Relaxed structures from a DFT study of TaI4 adsorbed on N-terminated ε-TaN(10-11)

They can include metastable forms and reference structures, such as a clean host or a free molecule. Learned potentials proposed many of the starting structures, and made any amorphous part.

A slab (I4N48Ta49), relaxed in rev-vdW-DF2 with the first 56 atoms held:
101
Lattice="10.7408 0 0 0 10.4199 0 0 0 27.5" pbc="T T F"
N 3.712 1.023 6
N 9.083 3.628 6
N 3.712 6.233 6
N 9.083 8.838 6
Ta 5.541 0 6.553
Ta 0.17 2.605 6.553
Ta 5.541 5.21 6.553
Ta 0.17 7.815 6.553
Ta 2.224 0 6.961
N 7.594 0.559 6.961
Ta 7.594 2.605 6.961
N 2.224 3.164 6.961
Ta 2.224 5.21 6.961
N 7.594 5.769 6.961
Ta 7.594 7.815 6.961
N 2.224 8.374 6.961
Ta 9.648 0 7.369
Ta 4.277 2.605 7.369
Ta 9.648 5.21 7.369
Ta 4.277 7.815 7.369
N 0.735 1.023 7.922
N 6.106 3.628 7.922
N 0.735 6.233 7.922
N 6.106 8.838 7.922
N 5.292 1.023 8.447
N 10.662 3.628 8.447
N 5.292 6.233 8.447
N 10.662 8.838 8.447
Ta 7.12 0 9
Ta 1.75 2.605 9
Ta 7.12 5.21 9
Ta 1.75 7.815 9
Ta 3.803 0 9.408
N 9.174 0.559 9.408
Ta 9.174 2.605 9.408
N 3.803 3.164 9.408
Ta 3.803 5.21 9.408
N 9.174 5.769 9.408
Ta 9.174 7.815 9.408
N 3.803 8.374 9.408
Ta 0.486 0 9.816
Ta 5.857 2.605 9.816
Ta 0.486 5.21 9.816
Ta 5.857 7.815 9.816
N 2.315 1.023 10.369
N 7.685 3.628 10.369
N 2.315 6.233 10.369
N 7.685 8.838 10.369
N 6.872 1.023 10.894
N 1.501 3.628 10.894
N 6.872 6.233 10.894
N 1.501 8.838 10.894
Ta 8.7 0 11.447
Ta 3.33 2.605 11.447
Ta 8.7 5.21 11.447
Ta 3.33 7.815 11.447
N 0.022 5.784 11.827
Ta 5.391 10.407 11.84
N 0.022 0.551 11.863
Ta 0.023 2.597 11.856
N 5.381 3.157 11.854
Ta 5.385 5.204 11.852
Ta 0.01 7.827 11.866
N 5.385 8.363 11.852
Ta 7.436 2.607 12.275
Ta 2.071 5.193 12.256
Ta 7.438 7.824 12.28
Ta 2.081 10.412 12.267
N 3.907 1.027 12.773
N 9.26 3.633 12.783
N 3.89 6.233 12.773
N 9.255 8.852 12.819
N 8.425 1.009 13.348
N 3.063 3.562 13.365
N 8.414 6.203 13.358
N 3.067 8.787 13.383
Ta 10.316 5.26 13.847
Ta 10.35 0.032 13.937
Ta 4.991 2.557 13.904
Ta 4.987 7.755 13.914
N 1.61 5.8 14.246
Ta 6.864 10.409 14.242
N 1.639 0.574 14.284
Ta 1.476 2.587 14.28
N 7.011 3.181 14.342
Ta 6.863 5.189 14.33
N 6.974 8.415 14.288
Ta 1.468 7.84 14.361
Ta 3.674 0.011 14.637
Ta 9.135 2.662 14.585
Ta 3.67 5.161 14.626
Ta 9.1 7.789 14.68
N 5.385 0.94 15.139
N 5.319 6.167 15.149
N 10.688 8.851 15.176
N 10.722 3.719 15.34
Ta 1.24 5.055 16.152
I 3.252 3.15 16.774
I 3.157 8.756 16.782
I 8.033 6.373 16.897
I 0.97 5.989 18.674

A slab (I4N48Ta49), relaxed in rev-vdW-DF2 with the first 56 atoms held:
101
Lattice="10.7408 0 0 0 10.4199 0 0 0 27.5" pbc="T T F"
N 3.712 1.023 6
N 9.083 3.628 6
N 3.712 6.233 6
N 9.083 8.838 6
Ta 5.541 0 6.553
Ta 0.17 2.605 6.553
Ta 5.541 5.21 6.553
Ta 0.17 7.815 6.553
Ta 2.224 0 6.961
N 7.594 0.559 6.961
Ta 7.594 2.605 6.961
N 2.224 3.164 6.961
Ta 2.224 5.21 6.961
N 7.594 5.769 6.961
Ta 7.594 7.815 6.961
N 2.224 8.374 6.961
Ta 9.648 0 7.369
Ta 4.277 2.605 7.369
Ta 9.648 5.21 7.369
Ta 4.277 7.815 7.369
N 0.735 1.023 7.922
N 6.106 3.628 7.922
N 0.735 6.233 7.922
N 6.106 8.838 7.922
N 5.292 1.023 8.447
N 10.662 3.628 8.447
N 5.292 6.233 8.447
N 10.662 8.838 8.447
Ta 7.12 0 9
Ta 1.75 2.605 9
Ta 7.12 5.21 9
Ta 1.75 7.815 9
Ta 3.803 0 9.408
N 9.174 0.559 9.408
Ta 9.174 2.605 9.408
N 3.803 3.164 9.408
Ta 3.803 5.21 9.408
N 9.174 5.769 9.408
Ta 9.174 7.815 9.408
N 3.803 8.374 9.408
Ta 0.486 0 9.816
Ta 5.857 2.605 9.816
Ta 0.486 5.21 9.816
Ta 5.857 7.815 9.816
N 2.315 1.023 10.369
N 7.685 3.628 10.369
N 2.315 6.233 10.369
N 7.685 8.838 10.369
N 6.872 1.023 10.894
N 1.501 3.628 10.894
N 6.872 6.233 10.894
N 1.501 8.838 10.894
Ta 8.7 0 11.447
Ta 3.33 2.605 11.447
Ta 8.7 5.21 11.447
Ta 3.33 7.815 11.447
N 0.017 0.553 11.849
Ta 0.007 2.602 11.847
Ta 5.389 5.194 11.849
N 5.382 8.378 11.845
Ta 5.377 0.005 11.86
N 5.386 3.151 11.864
N 0.009 5.767 11.858
Ta 0.019 7.808 11.859
Ta 7.454 7.806 12.243
Ta 2.065 0.001 12.275
Ta 7.44 2.607 12.268
Ta 2.061 5.211 12.268
N 3.875 1.041 12.801
N 9.264 3.645 12.791
N 3.903 6.225 12.792
N 9.27 8.836 12.794
N 8.448 1.006 13.343
N 3.038 3.601 13.324
N 8.419 6.202 13.363
N 3.062 8.775 13.387
Ta 4.962 2.591 13.949
Ta 10.348 5.211 13.936
Ta 5.011 7.834 13.912
Ta 10.347 10.411 13.909
N 7.003 8.409 14.19
N 1.578 0.6 14.304
Ta 1.475 2.604 14.251
N 6.967 3.21 14.28
Ta 6.844 5.207 14.262
N 1.637 5.787 14.332
Ta 1.454 7.805 14.322
Ta 6.878 10.405 14.25
Ta 9.064 2.621 14.644
Ta 3.718 5.215 14.591
Ta 3.655 10.394 14.633
Ta 9.036 7.833 14.676
N 5.332 6.195 15.148
N 10.732 3.567 15.157
N 10.68 8.815 15.168
N 5.332 1.03 15.312
Ta 5.535 10.004 16.674
I 8.223 1.142 16.895
I 2.9 8.791 16.943
I 7.567 7.874 17.252
I 5.031 0.736 19.086

A slab (I4N48Ta49), relaxed in rev-vdW-DF2 with the first 56 atoms held:
101
Lattice="10.7408 0 0 0 10.4199 0 0 0 27.5" pbc="T T F"
N 3.712 1.023 6
N 9.083 3.628 6
N 3.712 6.233 6
N 9.083 8.838 6
Ta 5.541 0 6.553
Ta 0.17 2.605 6.553
Ta 5.541 5.21 6.553
Ta 0.17 7.815 6.553
Ta 2.224 0 6.961
N 7.594 0.559 6.961
Ta 7.594 2.605 6.961
N 2.224 3.164 6.961
Ta 2.224 5.21 6.961
N 7.594 5.769 6.961
Ta 7.594 7.815 6.961
N 2.224 8.374 6.961
Ta 9.648 0 7.369
Ta 4.277 2.605 7.369
Ta 9.648 5.21 7.369
Ta 4.277 7.815 7.369
N 0.735 1.023 7.922
N 6.106 3.628 7.922
N 0.735 6.233 7.922
N 6.106 8.838 7.922
N 5.292 1.023 8.447
N 10.662 3.628 8.447
N 5.292 6.233 8.447
N 10.662 8.838 8.447
Ta 7.12 0 9
Ta 1.75 2.605 9
Ta 7.12 5.21 9
Ta 1.75 7.815 9
Ta 3.803 0 9.408
N 9.174 0.559 9.408
Ta 9.174 2.605 9.408
N 3.803 3.164 9.408
Ta 3.803 5.21 9.408
N 9.174 5.769 9.408
Ta 9.174 7.815 9.408
N 3.803 8.374 9.408
Ta 0.486 0 9.816
Ta 5.857 2.605 9.816
Ta 0.486 5.21 9.816
Ta 5.857 7.815 9.816
N 2.315 1.023 10.369
N 7.685 3.628 10.369
N 2.315 6.233 10.369
N 7.685 8.838 10.369
N 6.872 1.023 10.894
N 1.501 3.628 10.894
N 6.872 6.233 10.894
N 1.501 8.838 10.894
Ta 8.7 0 11.447
Ta 3.33 2.605 11.447
Ta 8.7 5.21 11.447
Ta 3.33 7.815 11.447
Ta 5.38 5.206 11.849
N 5.377 8.368 11.84
Ta 5.378 10.413 11.847
N 0.015 0.554 11.856
Ta 0.01 2.601 11.854
N 5.382 3.158 11.855
N 0.017 5.763 11.863
Ta 0.02 7.807 11.855
Ta 7.458 7.795 12.232
Ta 2.067 -0.001 12.277
Ta 7.438 2.613 12.275
Ta 2.063 5.211 12.272
N 3.879 1.032 12.785
N 9.266 3.635 12.798
N 3.893 6.249 12.791
N 9.272 8.838 12.797
N 8.425 6.206 13.339
N 8.43 0.995 13.36
N 3.056 3.593 13.37
N 3.063 8.8 13.393
Ta 4.978 2.586 13.911
Ta 10.338 5.203 13.941
Ta 4.999 7.809 13.913
Ta 10.347 10.417 13.921
N 7.005 8.342 14.183
Ta 6.864 10.346 14.213
N 1.589 0.591 14.304
Ta 1.472 2.592 14.298
N 6.973 3.226 14.282
Ta 6.857 5.218 14.253
N 1.596 5.809 14.3
Ta 1.454 7.813 14.276
Ta 3.699 5.23 14.638
Ta 3.682 10.415 14.639
Ta 9.065 2.615 14.658
Ta 9.029 7.837 14.671
N 10.69 3.581 15.174
N 5.35 6.177 15.156
N 10.7 8.796 15.161
N 5.366 1.081 15.279
Ta 5.747 10.124 16.643
I 3.056 3.511 16.797
I 8.085 1.376 17.091
I 3.12 9.248 17.213
I 7.651 7.993 17.322
